Relaxed point defects in AlSbZnTe (Pmn21)

Each is one defect in a periodic cell, named by the atoms that it adds and removes. Nearby atoms may have rearranged, and its site needn't be the most stable one. Unless it was free, the lattice is the bulk crystal's, which may come from another functional.

One interstitial H atom (Al8HSb8Te8Zn8), relaxed in r2SCAN+rVV10 with the lattice free:
33
Lattice="0.0738 8.6522 6.0679 8.6402 0.0033 6.1685 8.566 0.0705 -6.0627" pbc="T T T"
H 8.26 0.941 -4.515
Al 6.854 1.029 -3.401
Al 10.765 1.112 -2.946
Sb 4.47 1.095 -1.664
Sb 8.595 1.166 -1.413
Sb 12.917 1.161 -1.398
Te 8.574 5.596 -1.303
Zn 4.27 3.102 0.002
Zn 8.559 3.333 0.019
Zn 12.87 3.238 0.159
Al 8.515 8.217 0.462
Te 2.117 3.234 1.58
Te 6.409 3.234 1.602
Te 10.696 3.274 1.649
Te 15.051 3.401 1.648
Sb 6.27 7.358 1.554
Sb 10.826 7.612 1.584
Al 6.466 1.022 3.071
Al 10.834 1.048 3.131
Zn 2.067 5.437 3.119
Zn 10.792 5.498 3.089
Zn 6.403 5.362 3.176
Zn 15.146 5.538 3.255
Sb 8.624 1.175 4.601
Te 8.624 5.46 4.631
Te 4.249 5.335 4.683
Te 12.9 5.344 4.687
Al 4.36 7.651 6.017
Zn 8.613 3.276 6.128
Al 8.611 7.647 6.15
Al 12.859 7.587 6.105
Sb 6.453 7.489 7.661
Sb 10.752 7.517 7.7
